Relaxed structures from a DFT study of Hf(NEtMe)4 adsorbed on fluorinated α-Al2O3(0001), with 15.3 bridging F per nm²

They can include metastable forms and reference structures, such as a clean host or a free molecule. Learned potentials proposed many of the starting structures, and made any amorphous part.

A slab (Al42C12F42H32HfN4O42), relaxed in r2SCAN+rVV10 with the first 28 atoms held:
175
Lattice="12.5758 0 0 -6.2879 10.891 0 0 0 30" pbc="T T F"
F 10.91 0.639 5
F 1.387 1.123 5.001
F 3.873 1.349 5.001
F 6.419 2.195 5.001
F 9.472 2.679 5
F -0.618 2.905 5
F 1.928 3.751 5
F 4.981 4.235 5
F 7.466 4.461 5
F -2.563 5.307 5
F 0.489 5.791 5
F 2.975 6.017 5
F 5.521 6.863 5
F -4.002 7.347 5
F -1.516 7.573 5
F 1.03 8.419 5.001
F 4.082 8.903 5
F 6.568 9.129 5
F -3.462 9.975 5
F -0.409 10.459 5
F 2.077 10.684 5
Al 5.391 1.038 5.824
Al 0.899 2.593 5.824
Al 8.984 4.149 5.824
Al 4.492 5.705 5.824
Al 0.001 7.261 5.824
Al -4.49 8.817 5.824
Al 3.594 10.373 5.824
Al 2.696 0.519 6.153
Al 10.78 2.075 6.152
Al 6.289 3.631 6.153
Al 1.798 5.186 6.152
Al -2.694 6.742 6.152
Al 5.391 8.298 6.152
Al 0.899 9.854 6.152
O 4.28 0.077 7.066
O 6.779 0.556 7.066
O 9.605 0.924 7.065
O -0.212 1.632 7.066
O 2.287 2.112 7.066
O 5.114 2.48 7.067
O 7.873 3.188 7.066
O 10.371 3.668 7.066
O 0.622 4.036 7.065
O 3.382 4.744 7.066
O 5.88 5.224 7.066
O 8.706 5.592 7.066
O -1.11 6.3 7.066
O 1.389 6.779 7.066
O 4.215 7.147 7.066
O 6.975 7.856 7.066
O -3.102 8.335 7.065
O -0.276 8.703 7.066
O 2.484 9.412 7.066
O 4.982 9.891 7.065
O -4.768 10.259 7.066
Al 0.001 0 7.881
Al 8.086 1.556 7.88
Al 3.594 3.112 7.883
Al -0.897 4.668 7.881
Al 7.187 6.224 7.882
Al 2.696 7.779 7.88
Al -1.796 9.336 7.88
Al 5.391 1.038 8.426
Al 0.899 2.593 8.425
Al 8.984 4.151 8.426
Al 4.492 5.705 8.427
Al 0.001 7.261 8.425
Al -4.49 8.816 8.425
Al 3.595 10.372 8.425
O 8.363 0.113 9.241
O 11.189 0.482 9.241
O 1.113 0.961 9.241
O 3.871 1.67 9.242
O 6.698 2.038 9.243
O 9.198 2.518 9.241
O -0.621 3.226 9.24
O 2.205 3.593 9.242
O 4.706 4.073 9.244
O 7.464 4.781 9.243
O -2.286 5.151 9.243
O 0.214 5.628 9.242
O 2.972 6.336 9.241
O 5.799 6.706 9.243
O 8.299 7.185 9.243
O -1.519 7.892 9.243
O 1.308 8.262 9.24
O 3.808 8.741 9.241
O 6.566 9.448 9.242
O -3.183 9.817 9.239
O -0.682 10.296 9.24
Al 2.696 0.519 10.159
Al 10.781 2.075 10.158
Al 6.289 3.631 10.162
Al 1.797 5.184 10.162
Al -2.694 6.743 10.165
Al 5.391 8.3 10.162
Al 0.901 9.853 10.161
Al 0.003 0.001 10.477
Al 8.089 1.557 10.475
Al 3.594 3.111 10.482
Al -0.898 4.669 10.477
Al 7.187 6.225 10.478
Al 2.696 7.779 10.474
Al -1.794 9.335 10.475
F 7.062 0.4 11.308
F 9.603 1.244 11.31
F -0.482 1.474 11.303
F 2.565 1.954 11.313
F 5.111 2.8 11.313
F 7.601 3.024 11.311
F -1.93 3.514 11.307
F 0.615 4.354 11.313
F 3.104 4.58 11.305
F 6.16 5.069 11.314
F 8.702 5.912 11.313
F -1.383 6.137 11.312
F 1.659 6.627 11.304
F 4.212 7.468 11.307
F 6.701 7.693 11.313
F -2.824 8.183 11.312
F -0.281 9.025 11.313
F 2.21 9.247 11.31
F 5.261 9.738 11.312
F -4.769 10.576 11.309
F -2.276 10.81 11.296
H 5.509 0.895 13.187
H 3.185 6.283 13.3
H -1.365 2.438 13.639
H 1.072 2.72 13.565
H 4.515 5.184 13.592
H 0.679 1.009 13.702
H 3.18 0.141 13.831
H 6.347 3.279 13.799
H -1.914 9.729 13.962
C 3.745 5.777 14.097
C 5.198 0.814 14.238
H 1.067 5.863 14.218
C 0.66 1.968 14.251
H 5.061 7.479 14.364
C -2.217 10.698 14.366
C -0.792 2.325 14.561
H 6.081 0.442 14.786
N 4.834 2.116 14.752
C 5.964 3.027 14.799
N 2.848 4.884 14.811
C 4.422 6.832 14.97
H -0.849 3.263 15.117
C 1.579 5.514 15.129
H 11.299 1.55 15.156
H 5.683 3.977 15.281
N 1.527 1.878 15.415
H 6.796 2.612 15.386
H -2.493 10.555 15.414
H 3.689 7.465 15.474
Hf 3.212 3.013 15.572
H 0.909 4.8 15.62
H 5.04 6.36 15.739
H 1.678 6.377 15.803
H -5.208 10.742 15.817
C 1.145 0.823 16.332
H 0.175 1.003 16.813
H 1.889 0.732 17.127
N 3.618 3.13 17.562
H 5.329 1.937 17.676
H 1.79 4.105 17.787
H 3.54 5.881 17.859
C 4.731 2.593 18.313
C 2.717 3.949 18.358
H 5.402 3.37 18.705
C 3.279 5.312 18.754
H 4.384 2 19.173
H 2.415 3.396 19.262
H 2.545 5.883 19.327
H 4.175 5.213 19.368

A slab (Al42C12F42H32HfN4O42), relaxed in r2SCAN+rVV10 with the first 28 atoms held:
175
Lattice="12.5758 0 0 -6.2879 10.891 0 0 0 30" pbc="T T F"
F 10.91 0.639 5
F 1.387 1.123 5.001
F 3.873 1.349 5.001
F 6.419 2.195 5.001
F 9.472 2.679 5
F -0.618 2.905 5
F 1.928 3.751 5
F 4.981 4.235 5
F 7.466 4.461 5
F -2.563 5.307 5
F 0.489 5.791 5
F 2.975 6.017 5
F 5.521 6.863 5
F -4.002 7.347 5
F -1.516 7.573 5
F 1.03 8.419 5.001
F 4.082 8.903 5
F 6.568 9.129 5
F -3.462 9.975 5
F -0.409 10.459 5
F 2.077 10.684 5
Al 5.391 1.038 5.824
Al 0.899 2.593 5.824
Al 8.984 4.149 5.824
Al 4.492 5.705 5.824
Al 0.001 7.261 5.824
Al -4.49 8.817 5.824
Al 3.594 10.373 5.824
Al 2.696 0.519 6.153
Al 10.78 2.075 6.152
Al 6.289 3.631 6.153
Al 1.797 5.186 6.152
Al -2.694 6.742 6.152
Al 5.391 8.298 6.152
Al 0.899 9.854 6.152
O 4.28 0.076 7.066
O 6.778 0.556 7.065
O 9.604 0.924 7.066
O -0.212 1.632 7.066
O 2.287 2.112 7.066
O 5.113 2.48 7.066
O 7.873 3.188 7.066
O 10.371 3.668 7.066
O 0.622 4.036 7.066
O 3.382 4.744 7.066
O 5.88 5.223 7.066
O 8.707 5.591 7.066
O -1.11 6.3 7.066
O 1.388 6.78 7.065
O 4.215 7.147 7.065
O 6.975 7.856 7.065
O -3.102 8.335 7.066
O -0.276 8.703 7.066
O 2.483 9.412 7.065
O 4.982 9.892 7.065
O -4.767 10.259 7.066
Al 0.001 0 7.88
Al 8.085 1.556 7.88
Al 3.594 3.112 7.881
Al -0.897 4.668 7.881
Al 7.187 6.224 7.883
Al 2.696 7.78 7.879
Al -1.796 9.335 7.882
Al 5.39 1.037 8.425
Al 0.899 2.594 8.426
Al 8.984 4.149 8.427
Al 4.492 5.705 8.425
Al 0.001 7.261 8.426
Al -4.49 8.817 8.425
Al 3.594 10.373 8.424
O 8.362 0.112 9.242
O 11.189 0.482 9.241
O 1.113 0.961 9.241
O 3.871 1.668 9.242
O 6.697 2.037 9.239
O 9.198 2.516 9.241
O -0.62 3.225 9.241
O 2.206 3.594 9.242
O 4.705 4.072 9.242
O 7.464 4.78 9.244
O -2.286 5.15 9.243
O 0.215 5.629 9.242
O 2.971 6.335 9.239
O 5.8 6.705 9.24
O 8.298 7.185 9.242
O -1.519 7.892 9.242
O 1.307 8.262 9.242
O 3.807 8.741 9.238
O 6.565 9.448 9.24
O -3.183 9.818 9.242
O -0.683 10.296 9.243
Al 2.696 0.519 10.162
Al 10.781 2.074 10.162
Al 6.288 3.63 10.161
Al 1.798 5.187 10.163
Al -2.695 6.744 10.162
Al 5.391 8.299 10.156
Al 0.899 9.853 10.164
Al 0.001 0 10.476
Al 8.086 1.553 10.473
Al 3.594 3.111 10.477
Al -0.896 4.669 10.476
Al 7.185 6.222 10.481
Al 2.696 7.779 10.473
Al -1.795 9.336 10.478
F 7.058 0.4 11.312
F 9.6 1.243 11.311
F -0.485 1.467 11.311
F 2.565 1.957 11.311
F 5.108 2.797 11.312
F 7.597 3.019 11.304
F -1.922 3.511 11.31
F 0.618 4.356 11.311
F 3.109 4.58 11.311
F 6.156 5.066 11.313
F 8.702 5.918 11.312
F -1.383 6.137 11.311
F 1.67 6.625 11.313
F 4.215 7.459 11.293
F 6.698 7.693 11.308
F -2.824 8.182 11.312
F -0.28 9.021 11.312
F 2.212 9.247 11.311
F 5.259 9.735 11.308
F -4.771 10.577 11.306
F -2.281 10.804 11.312
H 9.086 4.238 13.135
H 3.827 6.169 13.414
H -4.362 7.848 13.572
H -5.231 9.391 13.578
H 7.44 4.024 13.694
H 5.084 8.348 13.693
H 3.336 8.547 13.881
C 8.473 4.135 14.04
H -2.117 5.905 14.047
H 8.808 1.993 14.114
H 4.905 4.001 14.092
C -4.558 8.748 14.166
C 4.226 8.086 14.315
H -3.602 9.285 14.268
C 4.059 6.581 14.408
C 8.888 2.861 14.774
N 8.572 5.35 14.828
N 5.231 5.926 14.945
C -2.635 5.794 15.014
H 3.185 6.347 15.039
H 9.921 2.916 15.12
C 5.039 4.491 15.069
H 4.387 8.523 15.303
H 5.909 4.016 15.548
H -2.613 6.774 15.504
N 7.445 8.409 15.458
H 8.249 2.69 15.643
H -2.036 5.111 15.632
H 4.166 4.247 15.692
Hf 7.053 6.42 15.691
H 6.517 10.269 15.665
C -5.387 9.603 16.235
H -4.451 10.171 16.366
H 5.631 8.781 17.495
C 6.578 9.319 17.593
N 6.975 5.984 17.675
H -3.53 6.194 17.8
H 8.607 3.753 17.903
H 4.896 6.011 17.895
H 6.381 10.253 18.122
H 7.242 8.705 18.203
C 8.217 5.814 18.413
C 5.792 5.839 18.495
C 8.528 4.371 18.8
H 5.699 4.84 18.944
H 9.472 4.31 19.346
H 8.2 6.443 19.318
H 5.786 6.569 19.321
H 7.748 3.951 19.437

A slab (Al42C12F42H32HfN4O42), relaxed in r2SCAN+rVV10 with the first 28 atoms held:
175
Lattice="12.5758 0 0 -6.2879 10.891 0 0 0 30" pbc="T T F"
F 10.91 0.639 5
F 1.387 1.123 5.001
F 3.873 1.349 5.001
F 6.419 2.195 5.001
F 9.472 2.679 5
F -0.618 2.905 5
F 1.928 3.751 5
F 4.981 4.235 5
F 7.466 4.461 5
F -2.563 5.307 5
F 0.489 5.791 5
F 2.975 6.017 5
F 5.521 6.863 5
F -4.002 7.347 5
F -1.516 7.573 5
F 1.03 8.419 5.001
F 4.082 8.903 5
F 6.568 9.129 5
F -3.462 9.975 5
F -0.409 10.459 5
F 2.077 10.684 5
Al 5.391 1.038 5.824
Al 0.899 2.593 5.824
Al 8.984 4.149 5.824
Al 4.492 5.705 5.824
Al 0.001 7.261 5.824
Al -4.49 8.817 5.824
Al 3.594 10.373 5.824
Al 2.696 0.519 6.153
Al 10.78 2.075 6.152
Al 6.289 3.631 6.152
Al 1.797 5.186 6.152
Al -2.694 6.742 6.152
Al 5.391 8.298 6.152
Al 0.899 9.854 6.152
O 4.28 0.076 7.065
O 6.779 0.556 7.065
O 9.605 0.924 7.066
O -0.212 1.632 7.066
O 2.287 2.112 7.066
O 5.113 2.48 7.066
O 7.873 3.188 7.065
O 10.371 3.668 7.065
O 0.622 4.036 7.066
O 3.381 4.744 7.065
O 5.88 5.224 7.065
O 8.707 5.591 7.065
O -1.11 6.3 7.065
O 1.389 6.779 7.065
O 4.215 7.147 7.065
O 6.975 7.856 7.064
O -3.103 8.335 7.065
O -0.276 8.703 7.065
O 2.483 9.412 7.066
O 4.981 9.892 7.065
O -4.767 10.259 7.065
Al 0.001 0 7.881
Al 8.086 1.556 7.88
Al 3.594 3.112 7.881
Al -0.898 4.668 7.881
Al 7.187 6.224 7.88
Al 2.695 7.78 7.88
Al -1.795 9.335 7.879
Al 5.39 1.038 8.424
Al 0.899 2.594 8.425
Al 8.983 4.149 8.425
Al 4.492 5.705 8.425
Al 0.001 7.26 8.425
Al -4.49 8.817 8.424
Al 3.594 10.373 8.425
O 8.362 0.113 9.241
O 11.189 0.483 9.241
O 1.112 0.962 9.241
O 3.87 1.669 9.24
O 6.697 2.038 9.241
O 9.197 2.518 9.24
O -0.621 3.225 9.241
O 2.205 3.594 9.242
O 4.704 4.072 9.239
O 7.463 4.78 9.239
O -2.285 5.15 9.241
O 0.214 5.629 9.242
O 2.972 6.335 9.241
O 5.799 6.706 9.239
O 8.299 7.183 9.238
O -1.519 7.892 9.239
O 1.308 8.261 9.24
O 3.807 8.74 9.24
O 6.566 9.449 9.238
O -3.183 9.819 9.238
O -0.683 10.296 9.239
Al 2.695 0.519 10.159
Al 10.781 2.076 10.16
Al 6.287 3.63 10.16
Al 1.797 5.186 10.163
Al -2.695 6.742 10.16
Al 5.392 8.298 10.159
Al 0.898 9.854 10.16
Al 0.001 -0.001 10.476
Al 8.084 1.558 10.475
Al 3.593 3.112 10.476
Al -0.898 4.669 10.476
Al 7.186 6.223 10.475
Al 2.697 7.777 10.474
Al -1.796 9.336 10.473
F 7.059 0.4 11.311
F 9.6 1.248 11.307
F -0.484 1.468 11.311
F 2.564 1.956 11.31
F 5.108 2.797 11.309
F 7.598 3.026 11.31
F -1.926 3.513 11.311
F 0.616 4.355 11.311
F 3.108 4.58 11.311
F 6.15 5.069 11.301
F 8.701 5.908 11.309
F -1.385 6.138 11.31
F 1.667 6.624 11.311
F 4.212 7.465 11.31
F 6.707 7.696 11.305
F -2.83 8.182 11.3
F -0.283 9.022 11.31
F 2.207 9.246 11.305
F 5.262 9.731 11.303
F -4.771 10.577 11.309
F -2.278 10.808 11.304
H 3.455 10.347 13.123
H -3.405 9.784 13.421
H 5.51 7.076 13.586
H 11.26 0.136 13.674
H -4.093 7.386 13.699
H 6.696 5.768 13.764
H 1.277 0.751 13.977
H -2.367 7.614 14.003
H 2.659 8.317 13.985
C 4.023 10.607 14.026
H 9.356 1.659 14.151
C 5.842 6.267 14.248
H 5.023 5.532 14.294
C -3.367 7.853 14.368
C -3.571 9.355 14.42
C 9.553 0.797 14.794
N 4.295 9.399 14.785
N -4.886 9.724 14.898
C 1.234 0.274 14.968
C 3.12 8.567 14.955
H -2.803 9.808 15.071
H 8.593 0.43 15.163
H 0.262 0.537 15.411
H -3.49 7.405 15.357
H 3.386 7.62 15.437
H 2.003 0.745 15.599
N 6.198 6.777 15.56
H 2.34 9.036 15.573
H 10.136 1.139 15.652
Hf 6.049 8.807 15.669
H 7.494 5.184 15.936
C 6.654 5.709 16.423
H 5.859 4.951 16.534
N 5.992 9.344 17.627
H 7.901 6.917 17.715
H 10.082 0.147 17.813
C 7.091 6.187 17.794
H 4.06 8.571 17.764
H -4.579 9.899 17.842
H 6.267 6.666 18.325
H 7.447 5.346 18.39
C 4.749 9.182 18.364
C -5.495 9.846 18.436
C 4.048 10.49 18.722
H -5.684 10.851 18.836
H 10.968 0.236 19.341
H 4.939 8.605 19.285
H -5.298 9.185 19.295
H 3.127 10.295 19.277

A slab (Al42C12F42H32HfN4O42), relaxed in r2SCAN+rVV10 with the first 28 atoms held:
175
Lattice="12.5758 0 0 -6.2879 10.891 0 0 0 30" pbc="T T F"
F 10.91 0.639 5
F 1.387 1.123 5.001
F 3.873 1.349 5.001
F 6.419 2.195 5.001
F 9.472 2.679 5
F -0.618 2.905 5
F 1.928 3.751 5
F 4.981 4.235 5
F 7.466 4.461 5
F -2.563 5.307 5
F 0.489 5.791 5
F 2.975 6.017 5
F 5.521 6.863 5
F -4.002 7.347 5
F -1.516 7.573 5
F 1.03 8.419 5.001
F 4.082 8.903 5
F 6.568 9.129 5
F -3.462 9.975 5
F -0.409 10.459 5
F 2.077 10.684 5
Al 5.391 1.038 5.824
Al 0.899 2.593 5.824
Al 8.984 4.149 5.824
Al 4.492 5.705 5.824
Al 0.001 7.261 5.824
Al -4.49 8.817 5.824
Al 3.594 10.373 5.824
Al 2.696 0.519 6.153
Al 10.78 2.075 6.152
Al 6.289 3.631 6.153
Al 1.797 5.186 6.152
Al -2.694 6.742 6.152
Al 5.391 8.298 6.152
Al 0.899 9.854 6.153
O 4.28 0.076 7.066
O 6.778 0.556 7.066
O 9.604 0.924 7.066
O -0.211 1.632 7.065
O 2.287 2.112 7.066
O 5.114 2.48 7.066
O 7.873 3.188 7.066
O 10.371 3.668 7.065
O 0.622 4.036 7.066
O 3.382 4.744 7.066
O 5.88 5.224 7.066
O 8.706 5.592 7.065
O -1.109 6.3 7.066
O 1.389 6.78 7.066
O 4.215 7.148 7.066
O 6.975 7.856 7.066
O -3.103 8.335 7.066
O -0.276 8.704 7.066
O 2.483 9.411 7.066
O 4.982 9.891 7.065
O -4.768 10.259 7.066
Al 0.001 0 7.88
Al 8.085 1.556 7.881
Al 3.594 3.112 7.881
Al -0.898 4.668 7.883
Al 7.187 6.224 7.881
Al 2.696 7.779 7.881
Al -1.795 9.335 7.881
Al 5.391 1.037 8.426
Al 0.9 2.594 8.425
Al 8.983 4.149 8.425
Al 4.493 5.705 8.426
Al 0.001 7.261 8.427
Al -4.491 8.817 8.425
Al 3.594 10.372 8.425
O 8.362 0.113 9.243
O 11.189 0.482 9.239
O 1.114 0.961 9.24
O 3.871 1.669 9.243
O 6.697 2.038 9.243
O 9.197 2.517 9.24
O -0.62 3.226 9.24
O 2.207 3.594 9.243
O 4.706 4.073 9.243
O 7.463 4.781 9.242
O -2.286 5.149 9.24
O 0.215 5.629 9.244
O 2.973 6.336 9.242
O 5.799 6.706 9.243
O 8.298 7.185 9.242
O -1.52 7.893 9.241
O 1.308 8.262 9.243
O 3.808 8.741 9.242
O 6.565 9.448 9.242
O -3.184 9.818 9.241
O -0.683 10.297 9.243
Al 2.696 0.518 10.162
Al 10.781 2.075 10.156
Al 6.289 3.631 10.163
Al 1.798 5.187 10.163
Al -2.695 6.741 10.159
Al 5.391 8.299 10.163
Al 0.9 9.855 10.165
Al 0.001 0.001 10.475
Al 8.087 1.556 10.477
Al 3.595 3.111 10.477
Al -0.895 4.668 10.482
Al 7.187 6.223 10.478
Al 2.697 7.781 10.476
Al -1.796 9.336 10.476
F 7.059 0.402 11.314
F 9.604 1.24 11.306
F -0.481 1.477 11.297
F 2.565 1.957 11.312
F 5.109 2.798 11.312
F 7.601 3.027 11.307
F -1.927 3.511 11.305
F 0.621 4.353 11.313
F 3.109 4.58 11.313
F 6.158 5.068 11.313
F 8.701 5.909 11.312
F -1.389 6.139 11.302
F 1.671 6.625 11.309
F 4.211 7.468 11.312
F 6.702 7.693 11.312
F -2.828 8.181 11.308
F -0.282 9.023 11.312
F 2.209 9.247 11.313
F 5.259 9.738 11.31
F -4.772 10.575 11.308
F -2.283 10.804 11.311
H -0.294 7.141 13.257
H 0.893 1.161 13.43
H 9.443 3.717 13.4
H 10.951 1.036 13.638
H 1.99 3.407 13.745
H 0.76 5.81 13.68
H -2.611 6.952 13.698
H 8.595 2.21 13.778
C 0.025 6.507 14.095
H 5.455 10.4 14.058
C 8.847 3.211 14.165
H 7.906 3.772 14.255
C 11.619 0.553 14.353
C 0.388 1.253 14.403
N -1.114 5.755 14.6
C -2.316 6.568 14.686
H 1.536 7.942 14.711
N 0.281 2.648 14.766
C 1.576 3.303 14.759
H 1.043 0.735 15.126
H -3.155 5.977 15.069
C 0.706 7.381 15.148
H 1.511 4.316 15.185
H 11.127 0.574 15.329
H 2.313 2.757 15.368
N 9.583 3.124 15.41
H -2.202 7.436 15.352
Hf -1.124 3.914 15.513
H 0.008 8.102 15.579
H 1.096 6.766 15.964
H 8.488 1.464 16.077
H 6.942 3.454 16.28
C 8.859 2.43 16.46
C 7.691 3.225 17.04
H 1.105 2.121 17.289
H 9.56 2.2 17.268
H -1.796 6.003 17.34
N -0.797 4.149 17.516
H 8.05 4.167 17.459
H -0.489 1.414 17.553
H 7.195 2.661 17.833
C 0.313 1.987 18.026
C -1.301 5.384 18.094
C -0.195 3.321 18.54
H -0.495 5.992 18.533
H 0.709 1.392 18.851
H -2.032 5.185 18.892
H 0.634 3.863 19.026
H -0.935 3.14 19.339

The free adsorbate (C12H32HfN4), relaxed in r2SCAN+rVV10:
49
C12H32HfN4
Hf 0.144 -0.274 0.043
C 0.957 -3.146 -1.935
C 2.141 -2.247 -1.638
N 1.765 -1.081 -0.872
C 2.893 -0.199 -0.623
H 0.472 -3.471 -1.012
H 0.211 -2.621 -2.535
H 1.276 -4.031 -2.487
H 2.611 -1.935 -2.585
H 2.913 -2.817 -1.095
H 2.589 0.667 -0.013
H 3.699 -0.703 -0.072
H 3.321 0.204 -1.553
C 0.197 2.072 3.182
C -0.353 0.691 2.832
N 0.543 -0.13 2.033
C 1.686 -0.626 2.768
H 0.44 2.618 2.268
H 1.102 2 3.787
H -0.536 2.65 3.749
H -0.622 0.154 3.756
H -1.295 0.818 2.28
H 2.355 0.172 3.118
H 2.276 -1.295 2.138
H 1.37 -1.197 3.654
C 1.253 3.494 -1.208
C 0.525 2.264 -1.747
N -0.282 1.564 -0.763
C -1.455 2.314 -0.359
H 1.906 3.217 -0.378
H 0.553 4.249 -0.847
H 1.863 3.955 -1.988
H -0.109 2.568 -2.597
H 1.263 1.565 -2.154
H -2.103 1.698 0.271
H -2.052 2.623 -1.231
H -1.218 3.222 0.214
C -3.642 -0.855 -1.356
C -2.232 -1.44 -1.387
N -1.534 -1.414 -0.11
C -2.127 -2.278 0.89
H -4.083 -0.87 -2.355
H -3.619 0.179 -1.007
H -4.298 -1.424 -0.697
H -1.638 -0.874 -2.118
H -2.278 -2.475 -1.765
H -2.21 -3.313 0.526
H -3.134 -1.958 1.189
H -1.507 -2.287 1.788
